Relaxed surfaces of GaTiTaO6 (Pna21)

Miller indices refer to the conventional cell with roughly a = 5.0 Å, b = 5.5 Å, c = 13.7 Å. A slab's termination, or an adsorbate's site, needn't be the most stable one. Unless it was free, the lattice is the bulk crystal's, which may come from another functional.

A (010) slab (8 Ga, 48 O, 8 Ta and 8 Ti atoms), relaxed in r2SCAN:
72
Lattice="4.9451 0 0 0 13.7567 0 0 0 24.7768" pbc="T T F"
O 2.631 1.249 7.38
O 4.728 3.429 7.421
O 0.037 12.532 7.425
O 2.632 5.765 7.452
O 4.669 7.958 7.498
O 2.544 10.387 7.503
Ti 1.252 2.224 7.985
Ga 1.209 6.902 8.009
Ga 3.795 0.066 8.32
Ta 1.283 11.489 8.335
Ta 3.692 4.606 8.487
Ti 3.669 9.022 8.527
O 0.335 1.043 8.963
O 2.104 3.512 8.998
O 0.318 5.635 9.016
O 2.075 8.142 9.034
O 0.18 10.16 9.093
O 2.434 12.792 9.108
O 4.556 3.543 10.213
O 2.809 5.634 10.204
O 4.476 8.12 10.244
O 2.663 10.341 10.201
O 4.909 12.533 10.185
O 2.874 1.157 10.294
Ga 1.342 0.074 10.583
Ti 1.13 9.023 10.615
Ta 1.212 4.612 10.682
Ta 3.748 11.499 11.302
Ti 3.758 2.171 11.43
Ga 3.628 6.917 11.458
O 0.429 1.268 11.751
O 2.115 3.376 11.768
O 0.312 5.824 11.795
O 1.99 7.924 11.752
O 0.368 10.38 11.821
O 2.192 12.551 11.839
O 4.665 12.551 12.938
O 2.902 1.268 13.026
O 4.587 3.376 13.008
O 2.785 5.824 12.981
O 4.462 7.924 13.025
O 2.841 10.38 12.956
Ti 1.285 2.171 13.347
Ga 1.155 6.917 13.319
Ta 1.276 11.499 13.475
Ta 3.684 4.612 14.095
Ga 3.814 0.074 14.194
Ti 3.603 9.023 14.161
O 0.401 1.157 14.483
O 2.003 8.12 14.533
O 2.084 3.543 14.564
O 0.336 5.634 14.573
O 0.19 10.341 14.576
O 2.437 12.533 14.592
O 4.547 8.142 15.743
O 2.653 10.16 15.683
O 4.907 12.792 15.669
O 2.807 1.043 15.814
O 4.577 3.512 15.779
O 2.791 5.635 15.761
Ta 1.219 4.606 16.29
Ti 1.196 9.022 16.25
Ta 3.756 11.489 16.441
Ga 1.322 0.066 16.457
Ti 3.725 2.224 16.792
Ga 3.682 6.902 16.767
O 0.159 5.765 17.325
O 2.197 7.958 17.278
O 0.071 10.387 17.274
O 0.158 1.249 17.396
O 2.255 3.429 17.356
O 2.51 12.532 17.352

A (010) slab (8 Ga, 48 O, 8 Ta and 8 Ti atoms), relaxed in r2SCAN:
72
Lattice="4.9451 0 0 0 13.7567 0 0 0 27.5549" pbc="T T F"
O 4.885 12.758 7.394
O 2.714 1.103 7.453
Ga 1.315 0.095 8.005
Ta 4.086 11.754 8.731
Ti 3.447 2.04 8.813
O 0.314 1.355 8.927
O 2.239 12.409 8.859
O 0.452 10.462 9.001
O 2.169 3.282 9.162
O 3.036 10.335 10.143
O 2.786 1.113 10.246
O 4.523 3.432 10.219
O 2.615 5.849 10.246
O 4.746 12.639 10.217
O 4.742 7.875 10.265
Ti 1.148 2.34 10.434
Ta 1.457 11.307 10.563
Ga 1.215 6.875 10.869
Ta 3.519 4.646 11.312
Ti 3.874 8.925 11.377
Ga 3.749 0.108 11.569
O 0.422 1.101 11.725
O 0.462 10.212 11.726
O 2.187 12.658 11.692
O 1.984 3.527 11.821
O 0.245 5.59 11.801
O 2.189 8.163 11.751
O 2.758 5.648 13.032
O 4.639 8.112 13.002
O 2.921 10.221 12.971
O 4.626 12.711 12.975
O 2.864 1.064 13.054
O 4.446 3.535 13.067
Ga 1.238 0.075 13.218
Ti 1.293 9.09 13.345
Ta 1.159 4.567 13.447
Ta 3.786 11.445 14.107
Ti 3.652 2.212 14.21
Ga 3.707 6.954 14.336
O 2.081 7.942 14.501
O 0.499 10.413 14.488
O 2.187 12.527 14.523
O 0.306 1.234 14.552
O 2.024 3.342 14.584
O 0.319 5.833 14.58
O 2.961 10.405 15.734
O 2.756 1.285 15.804
O 4.484 3.334 15.829
O 4.524 7.979 15.83
O 4.7 12.468 15.754
O 2.758 5.779 15.863
Ga 1.197 6.986 15.986
Ti 1.071 2.047 16.178
Ta 1.426 11.525 16.243
Ga 3.73 13.753 16.686
Ta 3.488 4.429 16.991
Ti 3.797 9.218 17.12
O 0.203 0.996 17.29
O 0.2 5.76 17.338
O 2.159 7.992 17.309
O 0.422 10.311 17.336
O 2.33 12.727 17.309
O 1.909 3.456 17.412
O 2.776 10.161 18.393
O 4.493 3.584 18.554
O 4.631 8.233 18.628
O 2.706 5.531 18.696
Ti 1.498 8.919 18.742
Ta 0.859 4.875 18.824
Ga 3.63 6.974 19.55
O 2.231 7.981 20.102
O 0.06 5.88 20.161

A (112) slab (16 Ga, 96 O, 16 Ta and 16 Ti atoms), relaxed in r2SCAN with the first 62 atoms held:
144
Lattice="7.4382 0 0 -0.8629 15.615 0 0 0 28.893" pbc="T T F"
O 3.247 2.401 11.68
O 0.528 9.914 11.821
O 1.715 12.714 11.87
O 1.146 7.128 12.139
Ta 5.125 11.175 12.057
Ti -0.033 13.959 12.059
O 0.477 1.85 12.299
O 0.011 4.7 12.255
O 5.975 15.006 12.423
Ga -0.349 8.288 12.535
Ta 1.965 10.94 12.496
O 5.399 9.428 12.725
O 6.535 12.25 12.734
O 4.729 4.128 12.906
O 5.818 6.885 13.006
Ga 4.113 7.975 13.117
O 5.348 1.365 13.202
Ti 1.759 5.545 13.19
O 3.346 14.547 13.278
O 3.77 11.655 13.429
O 2.63 9.217 13.526
Ta 3.911 2.493 13.685
Ti 6.157 5.259 13.722
O 2.107 3.666 13.766
O 3.189 6.426 13.861
O 2.54 1.132 14.042
O 0.579 13.958 13.959
Ta 0.752 2.258 14.124
Ga 5.051 15.241 14.125
O 1.147 11.193 14.289
O 0.049 8.738 14.418
O 0.453 5.854 14.511
O 6.78 3.415 14.646
Ga 2.074 14.929 14.707
Ti -0.28 12.498 14.781
O 5.424 13.484 14.841
O 7.397 0.653 14.934
O 4.679 8.166 15.076
O 5.865 10.966 15.125
Ta 1.837 9.427 15.311
Ti 4.118 12.212 15.313
O 5.297 5.38 15.394
O 4.162 2.952 15.509
O 4.628 0.102 15.553
O 2.687 13.258 15.677
Ga 3.802 6.54 15.789
Ta 6.116 9.192 15.75
O 2.112 7.681 15.979
O 3.247 10.502 15.988
O 1.442 2.38 16.161
O 2.53 5.137 16.26
Ti 5.909 3.797 16.444
Ga 0.825 6.227 16.371
O 0.059 12.799 16.532
O 1.198 15.232 16.457
O 0.482 9.907 16.683
O 6.78 7.469 16.78
Ta 0.624 0.746 16.939
O 6.257 1.918 17.02
Ti 2.869 3.511 16.976
O -0.099 4.678 17.115
O 4.73 12.21 17.213
O 0.728 1.767 7.47
O 0.155 14.552 7.801
O 5.45 0.982 8.015
O 6.581 12.13 7.956
Ti 7.251 0.374 8.215
O 3.701 11.491 8.396
Ga 2.017 2.538 8.462
O 4.89 14.241 8.549
Ta 0.708 13.05 8.811
O 3.407 3.626 8.948
O 4.332 8.909 8.925
Ti 3.45 15.571 8.948
Ta 5.108 12.436 9.067
O 2.764 1.006 9.236
O 3.309 6.467 9.183
O 1.17 11.099 9.234
Ga 2.878 10.027 9.288
O 2.361 13.908 9.381
O 0.583 5.77 9.61
O 1.586 8.625 9.555
Ti 4.772 7.512 9.886
O 0.061 0.617 10.011
O 1.024 3.038 9.987
Ga 0.025 9.694 9.964
O 5.415 5.302 10.275
Ti 1.978 6.892 10.274
O 5.894 10.918 10.289
O -0.39 13.368 10.251
Ta 7.165 4.362 10.477
O 6.477 8.185 10.528
O 4.793 0.043 10.728
O 5.759 2.858 10.666
Ta 3.982 4.001 10.668
Ga 1.786 1.318 10.915
O 4.387 12.878 11.006
O 3.294 10.495 11.181
O 3.673 7.7 11.32
Ga 6.246 1.132 11.409
O 2.625 5.11 11.429
Ti 3.037 14.132 11.522
O 1.297 15.187 11.598
Ta 4.906 0.601 17.321
Ga 1.727 13.388 17.34
O 5.794 15.035 17.353
O 4.238 6.93 17.61
O 5.333 9.444 17.566
O 4.634 4.097 17.772
O 3.519 1.688 17.937
Ga 6.192 13.191 17.882
Ti 3.914 10.702 18.217
O 2.194 11.742 18.226
O 3.186 14.524 18.178
Ti 0.886 10.322 18.436
O 1.389 6.435 18.497
O 2.559 9.263 18.639
O 0.862 1.283 18.748
O 2.017 3.689 18.654
Ta 6.117 7.778 18.677
O 0.499 14.012 18.849
Ga 0.446 4.784 18.932
O -0.448 11.549 18.855
Ta 3.102 7.228 19.024
O 6.333 5.969 19.366
O 0.012 8.89 19.355
O 5.554 0.688 19.589
Ga 4.987 4.512 19.622
O 5.234 13.561 19.686
Ti 2.748 2.209 19.837
O 6.71 3.498 19.757
O 4.682 8.14 19.829
O 4.513 10.974 19.872
O 3.596 5.765 20.029
Ta 3.71 14.716 19.968
Ti 7.326 1.716 20.238
O 2.963 0.319 20.315
Ga 5.969 11.945 20.354
O 4.099 3.092 20.472
Ta 0.679 14.307 20.681
O 1.326 2.436 21.01
O 0.305 0.019 21.143
O 2.53 13.684 21.088
O -0.212 12.776 21.382

A (011) slab (8 Ga, 48 O, 8 Ta and 8 Ti atoms), relaxed in r2SCAN with the first 28 atoms held:
72
Lattice="4.9451 0 0 0 14.8364 0 0 0 24.8091" pbc="T T F"
O 0.397 1.342 10.456
O 2.075 8.76 10.456
O 4.553 3.771 10.858
O 2.864 11.189 10.858
O 0.443 6.463 11.38
O 2.03 13.881 11.38
Ga 3.737 5.436 11.543
Ga 3.681 12.855 11.543
Ta 1.236 2.961 11.603
Ta 1.237 10.379 11.603
O 2.87 1.833 11.671
O 4.548 9.251 11.671
O 2.11 4.524 12.207
O 0.363 11.942 12.207
O 2.916 6.957 12.602
O 4.502 14.375 12.602
O 0.364 2.202 13.108
O 2.109 9.62 13.108
Ga 1.264 6.105 13.197
Ga 1.208 13.523 13.197
Ti 3.682 0.996 13.29
Ti 3.736 8.414 13.29
O 4.582 4.987 13.353
O 2.835 12.405 13.353
O 2.053 0.276 13.904
O 0.42 7.694 13.904
O 2.836 2.691 14.317
O 4.582 10.109 14.317
O 2.606 4.812 7.43
O 4.812 12.23 7.43
O 0.334 0.059 8.122
O 2.139 7.477 8.122
O 4.721 2.929 8.176
O 2.697 10.347 8.176
Ga 1.179 4.119 8.326
Ti 3.391 6.185 8.278
Ga 1.294 11.537 8.326
Ti 4.027 13.603 8.278
O 0.255 5.669 8.702
O 2.217 13.087 8.702
O 2.879 0.669 9.05
O 4.539 8.087 9.05
Ta 3.811 2.208 9.608
Ta 3.607 9.626 9.608
O 2.116 3.263 9.725
Ti 1.154 7.141 9.69
O 0.357 10.681 9.725
Ti 1.319 14.559 9.69
O 2.765 5.96 9.992
O 4.653 13.378 9.992
O 2.261 5.482 14.82
O 0.212 12.9 14.82
Ta 3.9 4.112 14.896
Ta 3.518 11.53 14.896
O 4.564 0.773 15.121
Ti 1.302 1.631 15.087
O 2.854 8.191 15.121
Ti 1.17 9.049 15.087
O 0.528 3.39 15.703
O 1.945 10.808 15.703
O 4.713 5.743 16.113
O 2.704 13.161 16.113
Ga 3.833 7.369 16.444
Ga 3.585 14.787 16.444
O 2.141 1.055 16.549
Ta 1.613 5.173 16.534
O 0.332 8.474 16.549
Ta 0.859 12.591 16.534
O 2.918 3.887 16.727
O 4.5 11.305 16.727
O 2.438 6.593 17.413
O 0.034 14.011 17.413

A (113) slab (16 Ga, 96 O, 16 Ta and 16 Ti atoms), relaxed in r2SCAN with the first 60 atoms held:
144
Lattice="7.4382 0 0 2.4248 17.6651 0 0 0 26.8888" pbc="T T F"
O 0.579 3.813 11.343
O 3.816 9.699 11.343
O 7.155 15.598 11.312
Ga 2.939 7.97 11.745
Ga 4.188 16.829 11.712
Ta 7.199 2.063 11.808
Ta 8.412 10.896 11.807
O 5.828 0.659 11.908
Ti 5.046 5.153 11.883
O 1.667 6.505 11.949
O 5.002 12.443 11.907
Ti 6.295 14.011 11.851
O 5.394 3.201 12.103
O 1.249 9.056 12.142
O 4.561 14.97 12.092
Ta 4.039 1.75 12.196
Ta 5.253 10.584 12.195
Ga 8.65 16.414 12.227
Ga 7.4 7.556 12.259
Ti 3.255 13.632 12.322
Ti 2.006 4.774 12.353
O 3.247 0.024 12.697
O 6.477 5.896 12.705
O 2.384 11.828 12.67
O 2.629 2.792 12.922
O 5.917 8.701 12.89
O 9.263 14.594 12.872
O 3.74 5.214 13.239
O 7.057 11.115 13.244
O 2.902 17.033 13.203
O 6.634 13.985 13.628
O 7.449 2.177 13.685
O 3.336 8.065 13.679
O 1.146 4.585 14.019
O 4.435 10.502 14.004
O 7.773 16.39 14.002
O 4.729 1.495 14.22
O 7.966 7.382 14.22
O 3.867 13.281 14.189
Ga 7.09 5.653 14.621
Ga 8.339 14.511 14.589
Ta 5.125 8.579 14.684
Ti 3.007 11.694 14.728
Ta 6.336 17.411 14.684
Ti 1.759 2.836 14.76
O 5.818 4.187 14.826
O 1.715 10.125 14.784
O 4.965 16.007 14.784
O 2.107 0.883 14.98
O 5.399 6.739 15.018
O 8.711 12.653 14.969
Ga 4.113 5.238 15.136
Ta 1.965 8.266 15.072
Ga 5.362 14.097 15.103
Ta 3.177 17.098 15.072
Ti 6.157 2.457 15.23
Ti 7.405 11.315 15.198
O 6.535 9.511 15.547
O 3.189 3.578 15.582
O 2.384 15.372 15.573
O 6.748 4.101 7.455
O 2.391 12.69 7.938
O 7.565 8.766 8.151
O 3.432 15.054 8.237
O 4.255 3.015 8.264
O 7.096 11.736 8.294
O 0.662 0.173 8.408
O 3.965 6.013 8.425
O 8.142 14.732 8.837
O 7.732 17.325 8.821
O 1.646 2.961 8.871
Ta 3.123 4.345 8.924
O 1.311 5.535 8.859
O 4.944 8.806 8.923
Ga 6.355 10.107 8.889
Ta 3.961 13.337 8.937
Ti 2.245 16.332 8.89
O 4.481 11.385 8.959
Ga 5.075 1.512 9.062
Ta 7.306 4.078 9.086
Ti 8.355 7.516 9.112
Ta 8.357 12.791 9.124
Ga 1.874 1.107 9.434
Ti 5.121 6.997 9.489
Ga 3.364 9.975 9.514
O 5.643 14.18 9.551
Ti 6.603 15.871 9.557
O 2.425 8.294 9.734
O 6.563 2.319 9.767
O 5.145 16.893 9.921
O 5.922 5.187 9.971
O 1.74 10.993 9.962
O 3.647 1.569 10.304
O 7.01 7.476 10.339
O 2.859 13.408 10.392
O 3.33 4.433 10.746
O 2.442 16.297 10.688
O 6.609 10.336 10.772
O 7.661 12.811 11.026
O 4.377 6.904 11.117
O 1.183 0.998 11.161
O 5.966 12.304 15.618
O 6.819 0.516 15.789
O 2.694 6.415 15.764
O 7.068 14.734 16.047
O 0.498 2.933 16.083
O 3.787 8.883 16.093
O 7.519 5.767 16.453
O 3.405 11.765 16.458
O 6.645 17.601 16.511
O 5.32 2.327 16.86
O 1.248 8.207 16.859
O 4.521 14.017 16.91
O 7.947 11.028 17.003
O 3.941 16.895 17.104
O 4.687 5.064 17.214
Ga 3.75 3.37 17.413
Ga 5.271 12.232 17.394
Ta 1.991 6.412 17.717
Ti 6.095 0.545 17.767
Ga 1.991 11.762 17.772
Ta 3.175 15.182 17.802
Ta 6.372 5.836 17.911
Ti 7.146 9.318 17.877
O 5.414 10.431 17.925
Ta 7.35 14.712 17.909
O 2.581 1.955 17.951
Ga 0.834 3.022 18.025
O 2.201 4.474 18.016
O 5.801 7.801 17.968
Ti 4.037 9.113 17.994
O 9.184 13.619 17.972
O 8.786 16.2 18.006
Ti 3.173 0.077 18.064
O 6.544 13.122 18.432
O 7.394 1.421 18.498
O 2.865 10.322 18.544
O 6.121 15.954 18.536
O 6.886 4.182 18.617
O 3.27 7.424 18.563
O 4.668 0.642 18.913
O 7.98 6.546 18.866
O 7.699 9.548 19.373
O 3.651 15.177 19.458

A (013) slab (12 Ga, 72 O, 12 Ta and 12 Ti atoms), relaxed in r2SCAN with the first 48 atoms held:
108
Lattice="4.9451 0 0 0 21.6125 0 0 0 24.7248" pbc="T T F"
O 2.864 2.819 10.182
O 4.502 6.45 10.196
O 2.836 10.039 10.201
O 4.553 13.625 10.182
O 2.916 17.256 10.196
O 4.582 20.845 10.201
O 2.075 0.492 10.987
O 0.363 4.124 11.009
O 2.053 7.719 10.989
O 0.397 11.298 10.987
O 2.11 14.93 11.009
O 0.42 18.525 10.989
Ga 1.208 5.985 11.126
Ga 1.264 16.791 11.126
Ta 1.237 2.461 11.223
Ta 1.236 13.268 11.223
Ti 1.209 9.502 11.296
Ti 1.264 20.308 11.296
O 4.548 1.502 11.821
O 2.835 5.077 11.796
O 4.525 8.7 11.799
O 2.87 12.309 11.821
O 4.582 15.883 11.796
O 2.892 19.506 11.799
O 2.109 2.512 12.908
O 0.392 6.136 12.92
O 2.03 9.719 12.894
O 0.364 13.318 12.908
O 2.081 16.943 12.92
O 0.443 20.525 12.894
Ta 3.709 5.182 13.468
Ga 3.681 8.894 13.527
Ta 3.708 15.988 13.468
Ga 3.737 19.7 13.527
Ti 3.736 1.539 13.643
Ti 3.682 12.345 13.643
O 4.582 3.518 13.738
O 2.864 7.104 13.719
O 4.502 10.735 13.733
O 2.836 14.324 13.738
O 4.553 17.91 13.719
O 2.916 21.542 13.733
O 0.42 1.198 14.526
O 2.075 4.777 14.523
O 0.363 8.409 14.546
O 2.053 12.004 14.526
O 0.397 15.583 14.523
O 2.11 19.215 14.546
O 0.934 7.01 7.079
O 1.507 10.488 7.113
O 1.539 17.816 7.079
O 0.966 21.295 7.113
O 1.518 3.265 7.167
O 0.955 14.072 7.167
Ga 1.379 1.489 7.693
Ti 1.072 4.974 7.748
Ga 1.094 12.296 7.693
Ti 1.401 15.78 7.748
Ta 1.38 8.694 7.781
Ta 1.093 19.501 7.781
O 3.053 0.891 8.207
O 4.364 11.697 8.207
O 4.414 4.613 8.25
O 3.06 8.208 8.325
O 3.004 15.42 8.25
O 4.358 19.014 8.325
O 1.971 5.373 9.322
O 0.501 16.179 9.322
O 0.448 1.795 9.375
O 0.422 8.97 9.37
O 2.024 12.601 9.375
O 2.051 19.777 9.37
Ta 3.718 0.906 9.906
Ga 3.643 4.628 9.939
Ta 3.7 11.712 9.906
Ga 3.774 15.434 9.939
Ti 3.7 8.061 10.1
Ti 3.718 18.868 10.1
Ga 1.237 10.284 14.607
Ga 1.236 21.09 14.607
Ta 1.228 6.749 14.696
Ta 1.245 17.555 14.696
Ti 1.283 2.969 14.855
Ti 1.19 13.776 14.855
O 2.948 2.223 15.371
O 4.484 5.873 15.391
O 2.897 9.445 15.375
O 4.469 13.029 15.371
O 2.934 16.68 15.391
O 4.521 20.252 15.375
O 0.563 10.222 16.401
O 1.909 21.029 16.401
O 0.632 3.085 16.471
O 1.941 6.639 16.462
O 1.84 13.891 16.471
O 0.532 17.445 16.462
Ta 3.846 9.813 16.942
Ta 3.572 20.619 16.942
Ga 3.894 2.575 16.965
Ti 3.582 6.129 17.019
Ga 3.524 13.382 16.965
Ti 3.835 16.935 17.019
O 4.016 0.753 17.593
O 3.49 4.413 17.558
O 3.952 7.991 17.646
O 3.402 11.56 17.593
O 3.928 15.219 17.558
O 3.465 18.797 17.646

A (110) slab (12 Ga, 72 O, 12 Ta and 12 Ti atoms), relaxed in r2SCAN with the first 42 atoms held:
108
Lattice="7.4382 0 0 0 13.7567 0 0 0 27.6106" pbc="T T F"
O 0.477 7.921 11.717
O 0.482 3.337 11.767
O 0.453 12.496 11.771
O 2.136 5.617 12.145
O 2.107 10.216 12.15
O 2.112 1.043 12.2
Ti 3.87 4.72 12.559
Ta 3.911 9.144 12.633
Ga 3.802 13.705 12.572
O 5.298 3.337 12.743
O 5.348 7.921 12.742
O 5.297 12.496 12.773
O 6.78 1.236 13.006
O 6.838 5.814 12.989
O 6.78 10.411 13.044
Ta 0.752 9.144 13.131
Ti 0.83 4.72 13.164
Ga 0.825 13.705 13.233
O 2.577 3.533 13.587
O 2.54 8.114 13.592
O 2.53 12.692 13.651
O 4.199 1.236 14.019
O 4.209 5.814 13.96
O 4.162 10.411 14.024
Ga 5.914 6.826 14.378
Ti 5.909 11.598 14.447
Ta 5.987 2.266 14.479
O 7.397 3.533 14.567
O 7.397 8.114 14.605
O 7.339 12.692 14.621
O 1.442 5.617 14.838
O 1.391 1.043 14.869
O 1.442 10.216 14.868
Ta 2.828 2.266 14.977
Ga 2.937 6.826 15.038
Ti 2.869 11.598 15.051
O 4.628 7.921 15.411
O 4.633 3.337 15.461
O 4.603 12.496 15.465
O 6.287 5.617 15.839
O 6.257 10.216 15.844
O 6.262 1.043 15.894
O 0.738 5.58 7.41
Ga 1.891 6.872 7.898
O 3.259 8.117 7.913
O 0.654 8.273 8.18
O 5.372 9.939 8.238
O 5.432 5.235 8.308
Ti 7.281 4.753 8.758
O 1.029 3.379 9.13
Ta 6.831 9.197 9.105
O 2.869 1.121 9.27
O 2.729 5.926 9.31
Ta 3.815 9.214 9.288
O 2.549 10.558 9.326
Ti 4.282 4.779 9.593
O 5.551 12.577 9.839
Ga 4.142 13.738 9.834
O 5.776 3.445 9.871
O 5.69 8.01 9.941
O 0.114 5.975 10.155
O 0.027 10.56 10.241
O 0.097 1.24 10.331
Ta 1.837 2.205 10.473
O 3.237 3.566 10.793
Ga 1.812 6.748 10.774
O 3.103 8.183 10.819
Ti 1.762 11.486 10.87
O 3.109 12.644 10.971
O 4.773 5.672 11.144
O 4.719 10.193 11.128
O 4.779 1.012 11.253
Ta 6.277 2.268 11.259
Ti 6.094 11.689 11.287
Ga 6.282 6.813 11.386
Ga 0.457 13.691 16.224
Ti 0.645 4.81 16.324
O 1.961 7.89 16.357
Ta 0.463 9.147 16.352
O 2.021 3.314 16.482
O 1.966 12.551 16.467
O 3.63 5.766 16.64
Ti 4.978 4.608 16.74
O 3.636 1.305 16.791
O 3.502 10.445 16.818
Ga 4.927 13.626 16.837
Ta 4.902 9.083 17.138
O 6.642 8.119 17.279
O 6.712 3.681 17.37
O 6.625 12.854 17.455
O 1.049 1.132 17.67
O 0.964 10.323 17.74
O 1.188 5.698 17.772
Ga 2.597 6.86 17.777
Ti 2.457 11.657 18.018
Ta 2.924 2.336 18.322
O 4.19 3.68 18.284
O 3.87 8 18.34
O 4.01 12.804 18.3
Ta 7.347 2.319 18.506
O 5.711 10.258 18.48
Ti 6.897 11.631 18.852
O 1.307 12.113 19.302
O 6.085 1.395 19.431
O 1.367 3.061 19.372
O 3.48 1.239 19.698
Ga 4.849 13.751 19.712
O 6.001 12.458 20.2
